Relaxed structures from a DFT study of these cases:
- the reaction Hf(NMe2)4 → HfC8H24N4(H)* (in which the surface's O-H bond parts, with what it took from the surface in brackets; Hf(NMe2)4 = tetrakis(dimethylamido)hafnium) at a full inhibitor layer of aniline (bound by aniline + OH* → C6H6N* + H2O; 4.2 per nm²), less one molecule per cell, on amorphous HfO2 with 6.7 OH per nm²
- tetrakis(dimethylamido)hafnium adsorbed on a full inhibitor layer of aniline (bound by aniline + OH* → C6H6N* + H2O; 4.2 per nm²), less one molecule per cell, on amorphous HfO2 with 6.7 OH per nm²
- the reaction O-H* + Hf(NMe2)4 → O-Hf(NMe2)3* + HNMe2 (Hf(NMe2)4 = tetrakis(dimethylamido)hafnium) at a full inhibitor layer of aniline (bound by aniline + OH* → C6H6N* + H2O; 4.2 per nm²) on amorphous HfO2 with 6.7 OH per nm²
- the reaction O-H* + Hf(NMe2)4 → O-Hf(NMe2)3* + HNMe2 (Hf(NMe2)4 = tetrakis(dimethylamido)hafnium) at a full inhibitor layer of aniline (bound by aniline + OH* → C6H6N* + H2O; 4.2 per nm²), less one molecule per cell, on amorphous HfO2 with 6.7 OH per nm²
- the reaction [C6H5N]H* + Hf(NMe2)4 → [C6H5N]Hf(NMe2)3* + HNMe2 (Hf(NMe2)4 = tetrakis(dimethylamido)hafnium) at a full inhibitor layer of aniline (bound by aniline + OH* → C6H6N* + H2O; 4.2 per nm²), less one molecule per cell, on amorphous HfO2 with 6.7 OH per nm²
- the reaction [C6H5N]H* + Hf(NMe2)4 → [C6H5N]Hf(NMe2)3* + HNMe2 (Hf(NMe2)4 = tetrakis(dimethylamido)hafnium) at a full inhibitor layer of aniline (bound by aniline + OH* → C6H6N* + H2O; 4.2 per nm²) on amorphous HfO2 with 6.7 OH per nm²
- the reaction Hf(NMe2)4 → HfC8H24N4(H)* (in which the surface's O-H bond parts, with what it took from the surface in brackets; Hf(NMe2)4 = tetrakis(dimethylamido)hafnium) at a full inhibitor layer of aniline (bound by aniline + OH* → C6H6N* + H2O; 4.2 per nm²) on amorphous HfO2 with 6.7 OH per nm²
- tetrakis(dimethylamido)hafnium adsorbed on a full inhibitor layer of aniline (bound by aniline + OH* → C6H6N* + H2O; 4.2 per nm²) on amorphous HfO2 with 6.7 OH per nm²

They can include metastable forms and reference structures, such as a clean host or a free molecule. Learned potentials proposed many of the starting structures, and made any amorphous part.

A slab (C32H58Hf29N8O59), relaxed in r2SCAN+rVV10 with the first 49 atoms held:
186
Lattice="11.0452 0 0 -0.3012 10.8186 0 0 0 35" pbc="T T F"
H 3.936 6.808 6
O 4.147 7.473 6.655
H 0.503 1.544 7.021
H 2.618 3.776 7.005
O 1.034 0.885 7.479
O 1.971 3.436 7.627
H 6.892 8.544 7.691
O 1.544 9.102 7.869
O 9.528 8.735 8.066
Hf 3.057 7.979 8.209
H 4.377 10.627 8.22
O 2.018 6.307 8.3
O 4.565 9.685 8.311
O 6.901 8.257 8.61
Hf -0.088 9.996 8.559
O 10.165 4.413 8.75
Hf 2.333 1.742 8.914
O 4.261 1.958 8.916
Hf 1.026 4.792 8.981
H 6.879 6.044 8.958
O 9.872 0.572 9.287
O 6.962 5.309 9.578
O 7.571 2.533 9.751
Hf 8.725 8.243 9.782
O 1.72 0.124 9.932
Hf 5.617 9.168 10.042
O 1.548 3.061 10.13
Hf 8.717 4.309 10.109
O 3.958 7.954 10.117
Hf 5.618 2.347 10.356
O 9.403 6.454 10.389
O 10.53 9.066 10.431
O 5.564 0.263 10.567
Hf 8.797 1.012 10.78
O 7.66 9.826 10.836
O 0.983 5.385 10.872
O 5.046 4.194 10.951
O 6.887 7.56 10.973
O 9.74 2.813 11.216
Hf 6.206 5.764 11.69
O 1.466 8.172 11.661
Hf 0.733 10.249 11.7
Hf -0.152 6.857 11.828
Hf 0.517 3.438 11.92
O 7.726 4.499 11.956
O 4.279 2.079 12.061
O 6.846 1.814 12.203
Hf 3.387 7.977 12.179
O 5.192 9.052 12.168
O 9.962 0.185 12.266
O 4.187 6.132 12.349
O 1.002 1.488 12.355
Hf 5.155 0.299 12.643
O 10.277 5.035 12.587
O 2.792 10.184 12.559
Hf 4.047 3.962 12.827
O 9.397 8.109 12.793
Hf 7.376 8.693 12.756
O 2.068 4.016 13.118
O 6.758 6.888 13.475
O 6.703 10.462 13.509
Hf 7.485 3.163 13.564
O 5.816 4.339 13.626
O 0.443 9.912 13.725
O 0.373 6.871 13.916
Hf 10.78 1.069 13.988
O -0.051 3.157 14.194
O 8.854 1.757 14.307
O 3.003 8.106 14.264
O 4.47 0.022 14.567
Hf 10.254 5.163 14.57
O 3.861 2.767 14.734
Hf 10.159 8.603 14.739
O 8.296 4.714 14.835
Hf 2.238 10.055 14.761
O 7.928 8.745 14.886
O 6.5 1.916 14.957
H 5.696 4.993 15.011
O 1.573 1.225 15.092
Hf 1.878 3.338 15.064
O 3.217 5.176 15.084
Hf 7.904 0.156 15.169
Hf 7.481 6.668 15.38
Hf 1.944 6.804 15.446
O 9.62 10.534 15.375
O 9.5 6.83 15.627
O 0.762 5.019 15.822
Hf 4.846 1.507 15.885
O 5.799 5.457 15.917
O 0.945 8.63 15.859
O 6.535 0.17 16.724
H 7.552 3.422 16.669
N 3.127 10.65 16.854
Hf 4.072 5.009 16.95
O 2.601 3.446 17.089
H 3.901 10.016 17.064
H 0.885 0.541 17.216
O 2.884 6.594 17.214
N 6.953 7.416 17.306
H 9.451 8.334 17.374
H 6.314 10.422 17.51
N 5.124 2.914 17.657
C 7.546 3.212 17.73
H 6.056 7.097 17.656
H 2.27 2.875 17.792
H 9.653 3.455 17.921
C 2.846 0.259 18.049
H -0.139 6.752 17.975
C 1.506 0.681 18.091
C 7.439 8.405 18.121
C 8.778 8.831 18.059
H 0.595 4.531 18.171
H 4.402 2.649 18.326
C 6.335 2.926 18.371
C 8.728 3.243 18.449
H 2.036 6.183 18.793
H 0.739 8.042 18.807
C 0.254 7.074 18.944
C 9.273 9.789 18.927
H 10.319 10.057 18.855
N 4.737 5.501 18.972
H 5.581 8.755 19.148
C 6.62 9.053 19.075
H 4.641 0.057 19.227
C 3.608 0.393 19.227
C 0.989 1.29 19.23
H 10.997 1.608 19.223
C 0.697 4.723 19.241
H 5.485 4.839 19.17
H 3.208 7.728 19.252
N 1.234 6.082 19.442
H 10.462 7.17 19.637
H 1.371 3.986 19.682
H 10.777 4.652 19.734
C 6.351 2.705 19.757
C 8.735 3.017 19.823
C 7.125 10.012 19.943
C 8.462 10.387 19.885
C 4.738 6.396 20.005
C 3.824 7.483 20.113
H 5.415 2.5 20.266
C 3.079 0.998 20.358
C 1.771 1.473 20.366
H 9.661 3.032 20.383
C 7.538 2.755 20.473
H 9.16 0.319 20.556
H 1.155 9.36 20.733
H 6.46 10.467 20.67
H 6.456 5.497 20.939
C 5.718 6.29 21.025
H 3.296 4.047 21.057
H 3.698 1.096 21.246
H 1.359 1.948 21.249
C 3.922 8.385 21.182
H 3.277 9.253 21.19
H 9.126 5.389 21.423
H 7.527 2.578 21.544
Hf 1.696 6.45 21.628
H -0.259 9.67 21.743
H 9.769 7 21.788
C 0.81 9.407 21.771
C 3.551 4.139 22.12
C 9.746 5.962 22.129
C 5.776 7.174 22.081
H 4.649 4.142 22.179
C 4.864 8.225 22.187
H 1.345 10.241 22.247
H 10.469 3.385 22.296
N 0.043 5.419 22.252
N 1.034 8.163 22.47
H 3.187 3.233 22.631
N 2.989 5.34 22.692
H 6.557 7.057 22.825
C 0.001 4.118 22.881
H 1.007 3.722 23.02
H 4.915 8.926 23.011
H 9.226 5.945 23.1
C 0.552 8.228 23.833
H 10.564 4.172 23.87
H 10.54 8.531 23.868
C 3.335 5.501 24.084
H 4.425 5.562 24.214
H 0.632 7.253 24.319
H 1.122 8.957 24.428
H 2.906 6.422 24.485
H 2.972 4.659 24.694

A slab (C32H58Hf29N8O59), relaxed in r2SCAN+rVV10 with the first 49 atoms held:
186
Lattice="11.0452 0 0 -0.3012 10.8186 0 0 0 35" pbc="T T F"
H 3.936 6.808 6
O 4.147 7.473 6.655
H 0.503 1.544 7.021
H 2.618 3.776 7.005
O 1.034 0.885 7.479
O 1.971 3.436 7.627
H 6.892 8.544 7.691
O 1.544 9.102 7.869
O 9.528 8.735 8.066
Hf 3.057 7.979 8.209
H 4.377 10.627 8.22
O 2.018 6.307 8.3
O 4.565 9.685 8.311
O 6.901 8.257 8.61
Hf -0.088 9.996 8.559
O 10.165 4.413 8.75
Hf 2.333 1.742 8.914
O 4.261 1.958 8.916
Hf 1.026 4.792 8.981
H 6.879 6.044 8.958
O 9.872 0.572 9.287
O 6.962 5.309 9.578
O 7.571 2.533 9.751
Hf 8.725 8.243 9.782
O 1.72 0.124 9.932
Hf 5.617 9.168 10.042
O 1.548 3.061 10.13
Hf 8.717 4.309 10.109
O 3.958 7.954 10.117
Hf 5.618 2.347 10.356
O 9.403 6.454 10.389
O 10.53 9.066 10.431
O 5.564 0.263 10.567
Hf 8.797 1.012 10.78
O 7.66 9.826 10.836
O 0.983 5.385 10.872
O 5.046 4.194 10.951
O 6.887 7.56 10.973
O 9.74 2.813 11.216
Hf 6.206 5.764 11.69
O 1.466 8.172 11.661
Hf 0.733 10.249 11.7
Hf -0.152 6.857 11.828
Hf 0.517 3.438 11.92
O 7.726 4.499 11.956
O 4.279 2.079 12.061
O 6.846 1.814 12.203
Hf 3.387 7.977 12.179
O 5.192 9.052 12.168
O 9.965 0.184 12.265
O 1.003 1.49 12.357
O 4.188 6.132 12.351
Hf 5.154 0.299 12.642
O 10.277 5.035 12.587
O 2.792 10.184 12.56
Hf 4.047 3.961 12.826
O 9.396 8.11 12.793
Hf 7.375 8.692 12.756
O 2.068 4.016 13.12
O 6.757 6.886 13.475
O 6.704 10.461 13.509
Hf 7.485 3.164 13.563
O 5.815 4.334 13.626
O 0.443 9.913 13.725
O 0.372 6.873 13.915
Hf 10.781 1.07 13.989
O -0.052 3.157 14.198
O 8.855 1.757 14.305
O 3.004 8.105 14.264
O 4.471 0.02 14.567
Hf 10.253 5.164 14.57
O 3.859 2.765 14.741
Hf 10.157 8.602 14.737
O 8.295 4.714 14.837
Hf 2.237 10.054 14.761
O 7.928 8.742 14.886
O 6.502 1.915 14.959
H 5.693 4.991 15.017
O 1.573 1.225 15.095
Hf 1.878 3.34 15.066
O 3.217 5.175 15.086
Hf 7.905 0.156 15.168
Hf 7.481 6.666 15.38
Hf 1.945 6.805 15.446
O 9.62 10.533 15.374
O 9.498 6.83 15.627
O 0.763 5.024 15.819
Hf 4.85 1.503 15.883
O 5.798 5.454 15.922
O 0.946 8.629 15.858
O 6.535 0.165 16.725
H 7.537 3.418 16.674
N 3.127 10.648 16.856
Hf 4.068 5.007 16.954
O 2.579 3.465 17.101
H 3.9 10.013 17.065
H 0.888 0.555 17.215
O 2.885 6.594 17.216
N 6.95 7.416 17.306
H 9.445 8.341 17.366
H 6.316 10.418 17.511
N 5.109 2.906 17.663
C 7.532 3.202 17.734
H 6.051 7.098 17.653
H 2.296 2.84 17.78
H 9.638 3.444 17.924
H -0.08 6.844 17.971
C 2.845 0.252 18.052
C 1.507 0.683 18.094
H 0.549 4.571 18.142
C 7.436 8.401 18.124
C 8.774 8.831 18.059
H 4.389 2.641 18.335
C 6.321 2.915 18.376
C 8.714 3.231 18.453
H 2.038 6.156 18.806
H 0.814 8.073 18.874
C 9.272 9.784 18.93
H 10.316 10.055 18.855
N 4.746 5.499 18.971
C 0.296 7.117 18.962
C 6.62 9.045 19.084
H 4.636 0.033 19.234
C 3.603 0.371 19.234
C 0.989 1.28 19.238
H 10.999 1.605 19.23
C 0.636 4.743 19.217
H 5.499 4.839 19.166
H 3.211 7.715 19.249
H 5.58 8.748 19.158
N 1.229 6.074 19.449
H 10.487 7.212 19.635
H 1.267 3.971 19.66
H 10.704 4.71 19.689
C 6.339 2.688 19.761
C 8.723 3 19.826
C 8.465 10.374 19.897
C 4.741 6.388 20.009
C 7.127 9.997 19.956
C 3.821 7.471 20.114
H 5.403 2.482 20.27
C 3.073 0.965 20.37
C 1.766 1.446 20.379
H 9.65 3.017 20.385
C 7.527 2.737 20.477
H 9.165 0.301 20.573
H 6.465 10.448 20.689
H 1.126 9.369 20.794
H 3.228 4.044 21.03
H 6.457 5.493 20.952
C 5.714 6.283 21.035
C 3.909 8.371 21.186
H 3.261 9.237 21.191
H 3.689 1.051 21.261
H 1.353 1.912 21.266
H 9.125 5.34 21.428
H 7.516 2.557 21.547
Hf 1.693 6.429 21.636
H 9.771 6.958 21.761
C 0.809 9.395 21.841
H -0.257 9.672 21.847
C 3.525 4.123 22.085
H 4.624 4.125 22.099
C 9.748 5.926 22.122
C 5.761 7.164 22.093
N 0.044 5.383 22.249
C 4.845 8.211 22.197
H 10.469 3.351 22.307
H 1.367 10.211 22.325
N 1.033 8.132 22.502
H 3.178 3.211 22.597
N 2.987 5.317 22.692
H 6.537 7.048 22.844
C 0.002 4.088 22.889
H 1.008 3.695 23.032
H 4.888 8.91 23.023
H 9.233 5.927 23.096
H 10.562 4.151 23.877
C 0.565 8.155 23.871
H 10.552 8.452 23.925
C 3.377 5.465 24.072
H 4.471 5.518 24.169
H 0.656 7.166 24.327
H 2.965 6.386 24.491
H 1.138 8.869 24.482
H 3.027 4.619 24.686

A slab (C24H34Hf28N4O59), relaxed in r2SCAN+rVV10 with the first 49 atoms held:
149
Lattice="11.0452 0 0 -0.3012 10.8186 0 0 0 30" pbc="T T F"
H 3.936 6.808 6
O 4.147 7.473 6.655
H 0.503 1.544 7.021
H 2.618 3.776 7.005
O 1.034 0.885 7.479
O 1.971 3.436 7.627
H 6.892 8.544 7.691
O 1.544 9.102 7.87
O 9.528 8.735 8.066
Hf 3.057 7.979 8.209
H 4.377 10.627 8.22
O 2.018 6.307 8.3
O 4.565 9.685 8.312
O 6.901 8.257 8.61
Hf -0.088 9.996 8.559
O 10.165 4.413 8.75
Hf 2.333 1.742 8.914
O 4.261 1.958 8.916
Hf 1.026 4.792 8.981
H 6.879 6.044 8.958
O 9.872 0.572 9.287
O 6.962 5.309 9.578
O 7.571 2.533 9.751
Hf 8.725 8.243 9.782
O 1.72 0.124 9.932
Hf 5.617 9.168 10.042
O 1.548 3.061 10.13
Hf 8.717 4.309 10.109
O 3.958 7.954 10.117
Hf 5.618 2.347 10.356
O 9.403 6.454 10.389
O 10.53 9.066 10.431
O 5.564 0.263 10.567
Hf 8.797 1.012 10.78
O 7.66 9.826 10.836
O 0.983 5.385 10.872
O 5.046 4.194 10.951
O 6.887 7.56 10.973
O 9.74 2.813 11.216
Hf 6.206 5.764 11.69
O 1.466 8.172 11.661
Hf 0.733 10.249 11.7
Hf -0.152 6.857 11.828
Hf 0.517 3.438 11.92
O 7.726 4.499 11.956
O 4.279 2.079 12.061
O 6.846 1.814 12.203
Hf 3.387 7.977 12.179
O 5.192 9.052 12.168
O 9.967 0.185 12.26
O 1.004 1.49 12.349
O 4.178 6.127 12.349
Hf 5.154 0.296 12.647
O 10.276 5.036 12.582
O 2.792 10.189 12.558
Hf 4.045 3.958 12.817
O 9.397 8.113 12.802
Hf 7.37 8.688 12.763
O 2.071 4.027 13.143
O 6.752 6.887 13.477
O 6.697 10.458 13.521
Hf 7.477 3.155 13.568
O 5.809 4.338 13.613
O 0.44 9.911 13.727
O 0.383 6.86 13.898
Hf 10.775 1.068 13.982
O -0.053 3.148 14.184
O 8.848 1.752 14.3
O 2.992 8.111 14.253
O 4.457 0.056 14.566
Hf 10.235 5.139 14.564
Hf 10.141 8.619 14.75
O 3.873 2.819 14.789
O 8.287 4.704 14.823
Hf 2.232 10.083 14.773
O 7.917 8.743 14.902
O 6.498 1.912 14.969
H 5.71 4.984 14.979
O 1.574 1.226 15.083
Hf 1.873 3.347 15.09
Hf 7.894 0.159 15.183
O 3.206 5.237 15.151
Hf 7.49 6.668 15.399
Hf 1.877 6.809 15.355
O 9.613 10.538 15.367
O 9.507 6.824 15.587
O 0.749 5.005 15.801
Hf 4.847 1.515 15.922
O 5.817 5.428 15.898
O 0.947 8.623 15.854
H 7.599 3.555 16.631
O 6.525 0.163 16.741
N 3.138 10.671 16.858
Hf 4.144 4.935 16.958
H 3.899 10.015 17.044
O 2.638 3.416 17.104
O 2.798 6.582 17.214
H 0.948 0.7 17.296
N 7.009 7.325 17.348
H 9.488 8.318 17.394
H 6.302 10.409 17.523
N 5.196 2.964 17.66
C 7.611 3.403 17.699
H 6.173 6.923 17.767
H 2.168 3.09 17.882
H 9.687 3.89 17.88
C 8.787 8.835 18.039
C 2.897 0.278 18.085
H 2.596 6.971 18.076
C 1.586 0.768 18.168
C 7.476 8.341 18.15
H 4.501 2.663 18.346
C 6.427 3.063 18.36
C 8.786 3.595 18.412
H 10.256 10.217 18.707
C 9.232 9.89 18.82
N 4.609 5.599 18.912
H 3.616 8.132 19.011
C 6.655 8.94 19.133
C 3.69 0.327 19.245
H 4.402 10.755 19.212
C 1.119 1.353 19.341
H 5.261 4.926 19.315
H 5.663 8.532 19.3
H 0.101 1.728 19.372
C 6.469 2.884 19.749
C 8.815 3.445 19.795
C 8.399 10.495 19.755
C 3.383 7.508 19.869
C 7.112 9.993 19.917
C 3.921 6.211 19.961
H 5.562 2.598 20.273
H 9.05 0.506 20.355
C 3.21 0.895 20.418
H 9.727 3.626 20.351
C 1.928 1.434 20.472
C 7.65 3.078 20.456
H 6.453 10.422 20.665
H 2.19 9.036 20.773
C 2.605 8.042 20.893
C 3.705 5.515 21.165
H 3.845 0.912 21.298
H 4.124 4.519 21.27
H 1.558 1.888 21.382
H 7.652 2.948 21.533
C 2.378 7.324 22.057
C 2.955 6.062 22.191
H 1.772 7.74 22.851
H 2.804 5.492 23.1

A slab (C32H58Hf29N8O59), relaxed in r2SCAN+rVV10 with the first 49 atoms held:
186
Lattice="11.0452 0 0 -0.3012 10.8186 0 0 0 35" pbc="T T F"
H 3.936 6.808 6
O 4.147 7.473 6.655
H 0.503 1.544 7.021
H 2.618 3.776 7.005
O 1.034 0.885 7.479
O 1.971 3.436 7.627
H 6.892 8.544 7.691
O 1.544 9.102 7.869
O 9.528 8.735 8.066
Hf 3.057 7.979 8.209
H 4.377 10.627 8.22
O 2.018 6.307 8.3
O 4.565 9.685 8.311
O 6.901 8.257 8.61
Hf -0.088 9.996 8.559
O 10.165 4.413 8.75
Hf 2.333 1.742 8.914
O 4.261 1.958 8.916
Hf 1.026 4.792 8.981
H 6.879 6.044 8.958
O 9.872 0.572 9.287
O 6.962 5.309 9.578
O 7.571 2.533 9.751
Hf 8.725 8.243 9.782
O 1.72 0.124 9.932
Hf 5.617 9.168 10.042
O 1.548 3.061 10.13
Hf 8.717 4.309 10.109
O 3.958 7.954 10.117
Hf 5.618 2.347 10.356
O 9.403 6.454 10.389
O 10.53 9.066 10.431
O 5.564 0.263 10.567
Hf 8.797 1.012 10.78
O 7.66 9.826 10.836
O 0.983 5.385 10.872
O 5.046 4.194 10.951
O 6.887 7.56 10.973
O 9.74 2.813 11.216
Hf 6.206 5.764 11.69
O 1.466 8.172 11.661
Hf 0.733 10.249 11.7
Hf -0.152 6.857 11.828
Hf 0.517 3.438 11.92
O 7.726 4.499 11.956
O 4.279 2.079 12.061
O 6.846 1.814 12.203
Hf 3.387 7.977 12.179
O 5.192 9.052 12.168
O 9.963 0.19 12.268
O 1.002 1.499 12.361
O 4.18 6.131 12.36
O 10.286 5.039 12.605
O 2.782 10.19 12.56
Hf 5.157 0.304 12.651
Hf 4.044 3.944 12.812
O 9.399 8.103 12.786
Hf 7.378 8.711 12.753
O 2.064 4.091 13.159
O 6.738 6.899 13.477
O 6.694 10.471 13.511
Hf 7.457 3.164 13.579
O 5.797 4.355 13.622
O 0.428 9.904 13.729
O 0.371 6.874 13.929
Hf 10.769 1.071 13.999
O -0.049 3.156 14.218
O 2.979 8.087 14.227
O 8.837 1.756 14.318
O 4.451 0.04 14.565
Hf 10.233 5.155 14.594
O 3.843 2.782 14.675
Hf 10.134 8.604 14.741
O 8.277 4.699 14.834
O 7.943 8.767 14.845
Hf 2.226 10.079 14.761
O 6.457 1.924 14.945
O 1.574 1.209 15.084
Hf 1.883 3.359 15.096
Hf 7.883 0.161 15.182
H 5.658 4.887 15.194
O 3.179 5.14 15.372
Hf 7.417 6.658 15.356
Hf 1.924 6.82 15.387
O 9.613 10.538 15.39
O 9.433 6.833 15.614
O 0.745 5.037 15.847
Hf 4.793 1.542 15.892
O 0.959 8.602 15.873
O 5.822 5.353 16.069
H 7.66 3.328 16.649
O 6.475 0.195 16.702
N 3.126 10.659 16.836
O 3.277 6.949 17.025
N 6.589 7.656 17.043
H 3.909 10.023 17.002
O 2.712 3.238 17.079
H 0.898 0.61 17.19
Hf 4.102 4.922 17.195
H 5.607 7.462 17.211
H 9.132 8.42 17.331
H 6.218 10.454 17.493
N 5.22 2.9 17.696
C 7.672 3.042 17.691
H 2.332 2.716 17.796
H 9.802 3.169 17.842
H 3.027 7.431 17.826
C 7.088 8.473 18.013
C 8.445 8.849 18.048
C 2.8 0.111 18.058
C 1.472 0.559 18.107
H 4.522 2.623 18.389
C 6.465 2.801 18.357
C 8.877 2.961 18.375
H 6.341 5.531 18.789
H 5.24 8.615 19.101
C 6.272 8.952 19.063
C 8.947 9.643 19.064
H 10.004 9.871 19.06
H 1.4 3.982 19.159
H 7.703 6.569 19.2
C 3.499 -0.001 19.273
C 0.89 0.909 19.318
H 10.904 1.236 19.317
C 1.311 5.049 19.345
N 3.777 5.298 19.252
H 4.23 10.488 19.257
H 10.216 4.974 19.411
C 2.489 5.831 19.433
C 0.048 5.605 19.482
H 7.741 4.865 19.646
C 7.088 5.736 19.555
C 6.507 2.455 19.711
C 8.904 2.665 19.736
C -0.114 6.969 19.704
C 2.282 7.217 19.663
H 9.942 7.391 19.802
C 1.015 7.773 19.781
H 3.153 7.86 19.764
H 0.922 8.843 19.941
C 6.786 9.749 20.076
C 8.131 10.102 20.091
H 5.575 2.235 20.225
H 9.837 2.656 20.286
C 7.712 2.396 20.393
C 2.895 0.315 20.481
C 1.585 0.787 20.516
N 6.472 6.05 20.826
H 2.579 3.612 20.939
H 6.128 10.087 20.869
H 8.536 10.71 20.888
H 3.457 0.188 21.398
H 7.719 2.135 21.444
Hf 4.535 5.722 21.381
H 7.954 7.437 21.392
H 1.103 1.025 21.458
H 8.36 5.749 21.732
C 7.533 6.476 21.724
N 2.888 3.942 21.852
H 4.357 2.436 22.05
H 1.145 5.127 21.986
H 1.812 7.108 22.32
N 3.895 7.455 22.264
H 2.266 8.804 22.308
H 6.826 3.893 22.386
H 5.846 8.231 22.443
C 3.48 2.808 22.577
C 1.696 4.405 22.585
H 4.559 9.434 22.566
H 2.756 1.995 22.689
H 7.17 6.585 22.745
C 2.558 7.811 22.684
H 1.03 3.566 22.821
C 4.84 8.4 22.823
N 5.284 5.036 23.212
C 6.369 4.096 23.355
H 2.012 4.868 23.52
H 3.792 3.146 23.56
H 6.048 3.132 23.792
H 2.485 7.847 23.784
H 4.871 8.344 23.923
H 7.156 4.485 24.022
H 3.967 6.118 24.442
C 4.771 5.385 24.517
H 4.378 4.51 25.071
H 5.56 5.812 25.158

A slab (C30H51Hf29N7O59), relaxed in r2SCAN+rVV10 with the first 49 atoms held:
176
Lattice="11.0452 0 0 -0.3012 10.8186 0 0 0 35" pbc="T T F"
H 3.936 6.808 6
O 4.147 7.473 6.655
H 0.503 1.544 7.021
H 2.618 3.776 7.005
O 1.034 0.885 7.479
O 1.971 3.436 7.627
H 6.892 8.544 7.691
O 1.544 9.102 7.869
O 9.528 8.735 8.066
Hf 3.057 7.979 8.209
H 4.377 10.627 8.22
O 2.018 6.307 8.3
O 4.565 9.685 8.311
O 6.901 8.257 8.61
Hf -0.088 9.996 8.559
O 10.165 4.413 8.75
Hf 2.333 1.742 8.914
O 4.261 1.958 8.916
Hf 1.026 4.792 8.981
H 6.879 6.044 8.958
O 9.872 0.572 9.287
O 6.962 5.309 9.578
O 7.571 2.533 9.751
Hf 8.725 8.243 9.782
O 1.72 0.124 9.932
Hf 5.617 9.168 10.042
O 1.548 3.061 10.13
Hf 8.717 4.309 10.109
O 3.958 7.954 10.117
Hf 5.618 2.347 10.356
O 9.403 6.454 10.389
O 10.53 9.066 10.431
O 5.564 0.263 10.567
Hf 8.797 1.012 10.78
O 7.66 9.826 10.836
O 0.983 5.385 10.872
O 5.046 4.194 10.951
O 6.887 7.56 10.973
O 9.74 2.813 11.216
Hf 6.206 5.764 11.69
O 1.466 8.172 11.661
Hf 0.733 10.249 11.7
Hf -0.152 6.857 11.828
Hf 0.517 3.438 11.92
O 7.726 4.499 11.956
O 4.279 2.079 12.061
O 6.846 1.814 12.203
Hf 3.387 7.977 12.179
O 5.192 9.052 12.168
O 9.967 0.19 12.266
O 1.002 1.498 12.36
O 4.179 6.128 12.358
Hf 5.159 0.301 12.648
O 10.284 5.036 12.598
O 2.786 10.193 12.558
Hf 4.043 3.945 12.819
O 9.397 8.107 12.794
Hf 7.377 8.702 12.756
O 2.066 4.063 13.157
O 6.743 6.893 13.479
O 6.703 10.467 13.507
Hf 7.468 3.16 13.573
O 5.801 4.342 13.624
O 0.433 9.908 13.73
O 0.373 6.871 13.913
Hf 10.78 1.072 13.997
O -0.045 3.156 14.222
O 2.985 8.098 14.226
O 8.849 1.758 14.305
O 4.468 0.036 14.562
Hf 10.239 5.152 14.586
O 3.852 2.779 14.728
Hf 10.14 8.61 14.749
O 8.281 4.709 14.824
Hf 2.236 10.083 14.763
O 7.929 8.756 14.87
O 6.481 1.912 14.952
O 1.58 1.213 15.086
Hf 1.883 3.357 15.108
H 5.666 4.93 15.101
Hf 7.893 0.165 15.174
O 3.19 5.162 15.286
Hf 7.445 6.662 15.366
Hf 1.916 6.817 15.363
O 9.613 10.537 15.387
O 9.459 6.83 15.608
O 0.751 5.044 15.839
Hf 4.825 1.521 15.905
O 0.952 8.604 15.862
O 5.813 5.386 15.994
H 7.607 3.538 16.63
O 6.521 0.183 16.726
N 3.143 10.65 16.829
O 3.19 6.905 17.037
H 3.918 10.009 17.01
O 2.652 3.356 17.115
Hf 4.124 4.941 17.111
H 0.864 0.407 17.207
N 6.732 7.524 17.183
H 5.743 7.382 17.362
H 9.304 8.15 17.484
H 6.286 10.44 17.516
N 5.202 2.945 17.667
C 7.642 3.238 17.667
H 9.77 3.441 17.799
H 2.231 2.948 17.88
H 2.948 7.373 17.851
C 2.828 0.164 18.049
C 1.47 0.505 18.098
C 7.253 8.392 18.102
C 8.632 8.676 18.151
C 6.452 2.921 18.335
C 8.858 3.177 18.331
H 4.511 2.656 18.362
H 5.379 8.764 19.096
C 6.438 9.01 19.078
C 9.156 9.507 19.123
H 10.226 9.669 19.137
C 3.573 0.248 19.238
N 3.988 5.356 19.183
H 7.171 5.925 19.194
H 4.329 10.813 19.218
C 0.902 0.957 19.282
H 10.892 1.202 19.286
C 2.746 5.897 19.586
C 6.519 2.559 19.685
C 8.915 2.817 19.675
H 1.751 3.995 19.724
H 3.416 7.946 19.7
C 1.63 5.072 19.811
C 2.553 7.288 19.772
C 6.978 9.845 20.049
H 8.581 5.343 20.074
C 1.312 7.819 20.088
C 8.343 10.103 20.083
H 5.603 2.31 20.217
H 9.861 2.787 20.201
C 0.393 5.607 20.151
C 7.697 5.983 20.151
H 1.211 8.894 20.203
C 7.741 2.51 20.343
H 10.599 4.942 20.313
C 0.217 6.979 20.272
H 8.033 7.02 20.285
C 2.992 0.686 20.421
C 1.65 1.055 20.45
H 10.291 7.388 20.516
H 6.322 10.29 20.79
H 8.766 10.749 20.841
Hf 4.873 5.244 21.12
N 6.844 5.576 21.242
H 3.597 0.751 21.319
H 1.194 1.401 21.369
H 7.773 2.223 21.387
H 6.012 7.983 22.007
H 4.499 8.909 22.016
H 2.214 3.796 22.12
N 4.31 3.626 22.258
N 4.279 6.825 22.264
C 7.533 5.616 22.512
C 5.024 8.046 22.464
H 8.339 4.867 22.559
H 2.435 7.796 22.595
H 6.308 3.157 22.724
H 2.367 6.037 22.678
H 7.993 6.602 22.681
H 2.786 2.268 22.803
C 2.98 3.35 22.759
H 5.182 1.805 22.906
C 2.991 6.902 22.916
C 5.295 2.895 23.03
H 6.845 5.427 23.341
H 5.15 8.275 23.535
H 2.839 3.738 23.781
H 3.095 6.953 24.01
H 5.207 3.102 24.109
